Relaxed point defects in Ti5Sb3Zn (P63/mcm)

Each is one defect in a periodic cell, named by the atoms that it adds and removes. Nearby atoms may have rearranged, and its site needn't be the most stable one. Unless it was free, the lattice is the bulk crystal's, which may come from another functional.

One Ti vacancy (Sb18Ti29Zn6), relaxed in r2SCAN+rVV10:
53
Lattice="8.1418 0 -5.4902 -4.0709 7.051 -5.4902 4.0709 7.051 5.4902" pbc="T T T"
Zn 4.226 7.051 -8.298
Sb 6.584 2.707 -6.861
Sb -0.997 7.051 -6.876
Ti 1.876 7.051 -6.868
Sb 6.584 11.395 -6.861
Ti 5.168 5.12 -6.807
Sb 7.124 7.051 -6.839
Ti 5.168 8.982 -6.807
Ti 4.071 2.36 -5.489
Ti 8.151 4.697 -5.472
Zn 4.067 7.051 -5.476
Ti 8.151 9.405 -5.472
Ti 4.071 11.742 -5.489
Zn -3.86 7.051 -5.383
Ti 7.019 1.884 -4.119
Sb 1.561 2.714 -4.129
Sb 5.636 4.339 -4.1
Ti 2.958 5.166 -4.12
Sb 0.827 7.051 -4.129
Ti 6.268 7.051 -4.079
Sb 9.095 7.051 -4.11
Ti 2.958 8.936 -4.12
Sb 5.636 9.763 -4.1
Sb 1.561 11.388 -4.129
Ti 7.019 12.218 -4.119
Ti 8.162 4.682 -2.756
Ti 8.162 9.42 -2.756
Ti 4.055 2.349 -2.746
Ti 0.006 4.674 -2.728
Zn 4.049 7.051 -2.721
Ti 0.006 9.428 -2.728
Ti 4.055 11.754 -2.746
Ti 1.104 1.92 -1.431
Sb 6.575 2.701 -1.376
Sb 2.503 4.359 -1.371
Ti 5.19 5.155 -1.367
Ti 1.804 7.051 -1.405
Sb 7.246 7.051 -1.382
Ti 5.19 8.947 -1.367
Sb 2.503 9.743 -1.371
Sb 6.575 11.401 -1.376
Ti 1.104 12.182 -1.431
Ti 10.102 7.051 -1.313
Ti 4.075 2.378 -0.02
Zn 4.032 7.051 -0.005
Ti 4.075 11.724 -0.02
Ti 6.278 7.051 1.331
Sb 1.568 2.524 1.371
Ti 2.939 5.105 1.375
Sb 9.074 7.051 1.383
Ti 2.939 8.997 1.375
Sb 1.568 11.578 1.371
Zn 4.072 7.051 2.693

One Zn vacancy (Sb18Ti30Zn5), relaxed in r2SCAN+rVV10:
53
Lattice="8.1418 0 -5.4902 -4.0709 7.051 -5.4902 4.0709 7.051 5.4902" pbc="T T T"
Zn 4.071 7.051 -8.183
Sb 6.589 2.689 -6.866
Sb -0.966 7.051 -6.866
Sb 6.589 11.413 -6.866
Ti 5.183 5.125 -6.843
Ti 1.847 7.051 -6.843
Ti 5.183 8.977 -6.843
Ti 4.059 2.357 -5.49
Ti 0.012 4.694 -5.49
Zn 4.071 7.051 -5.488
Ti 7.082 1.835 -4.172
Ti -1.952 7.051 -4.172
Ti 7.082 12.267 -4.172
Sb 1.557 2.697 -4.107
Sb 5.649 4.318 -4.114
Ti 2.968 5.14 -4.114
Sb 0.915 7.051 -4.114
Ti 6.278 7.051 -4.114
Sb 9.099 7.051 -4.107
Ti 2.968 8.962 -4.114
Sb 5.649 9.784 -4.114
Sb 1.557 11.405 -4.107
Ti 4.071 2.338 -2.745
Ti -0.01 4.695 -2.745
Ti 8.152 4.695 -2.745
Zn 4.071 7.051 -2.745
Ti -0.01 9.407 -2.745
Ti 8.152 9.407 -2.745
Ti 4.071 11.764 -2.745
Sb 6.585 2.697 -1.383
Sb 2.493 4.318 -1.376
Ti 5.174 5.14 -1.377
Sb -0.957 7.051 -1.383
Ti 1.864 7.051 -1.377
Sb 7.227 7.051 -1.376
Ti 5.174 8.962 -1.377
Sb 2.493 9.784 -1.376
Sb 6.585 11.405 -1.383
Ti 1.06 1.835 -1.318
Ti 10.094 7.051 -1.318
Ti 1.06 12.267 -1.318
Ti 4.083 2.357 0
Ti 0 4.715 0
Ti 8.129 4.694 0
Zn 4.071 7.051 -0.002
Ti 0 9.387 0
Sb 1.552 2.689 1.375
Ti 2.959 5.125 1.353
Ti 6.295 7.051 1.353
Sb 9.108 7.051 1.375
Ti 2.959 8.977 1.353
Sb 1.552 11.413 1.375
Zn 4.071 7.051 2.693

One Sb vacancy (Sb17Ti30Zn6), relaxed in r2SCAN+rVV10:
53
Lattice="8.1418 0 -5.4902 -4.0709 7.051 -5.4902 4.0709 7.051 5.4902" pbc="T T T"
Zn 3.921 7.051 -8.183
Sb 6.578 2.711 -6.883
Sb 2.508 4.541 -6.864
Sb 2.508 9.561 -6.864
Sb 6.578 11.391 -6.883
Ti 5.218 5.21 -6.835
Ti 5.218 8.891 -6.835
Sb -0.702 7.051 -6.708
Zn 3.659 7.051 -5.595
Ti 8.127 4.687 -5.503
Ti 8.127 9.415 -5.503
Ti 6.154 7.051 -4.305
Ti 7.033 1.941 -4.172
Ti 0.946 7.051 -4.154
Ti 7.033 12.161 -4.172
Sb 1.552 2.648 -4.133
Sb 5.616 4.347 -4.121
Ti 2.92 5.102 -4.051
Ti -1.898 7.051 -4.15
Sb 8.994 7.051 -4.146
Ti 2.92 9 -4.051
Sb 5.616 9.755 -4.121
Sb 1.552 11.453 -4.133
Ti 4.059 2.363 -2.775
Ti 0.037 4.672 -2.784
Zn 4.021 7.051 -2.792
Ti 0.037 9.43 -2.784
Ti 4.059 11.739 -2.775
Ti 8.124 4.685 -2.745
Ti 8.124 9.417 -2.745
Sb -0.834 7.051 -1.568
Ti 1.143 1.843 -1.372
Sb 2.5 4.329 -1.357
Ti 5.185 5.114 -1.399
Ti 1.905 7.051 -1.388
Sb 7.162 7.051 -1.394
Ti 9.981 7.051 -1.434
Ti 5.185 8.988 -1.399
Sb 2.5 9.773 -1.357
Ti 1.143 12.259 -1.372
Ti 4.061 2.431 0.023
Ti 8.123 4.699 -0.025
Zn 4.124 7.051 0.008
Zn 12.178 7.051 -0.019
Ti 8.123 9.403 -0.025
Ti 4.061 11.671 0.023
Sb 9.16 7.051 1.342
Sb 1.554 2.692 1.384
Ti 2.918 5.173 1.361
Ti 2.918 8.929 1.361
Sb 1.554 11.41 1.384
Ti 6.368 7.051 1.479
Zn 4.078 7.051 2.718
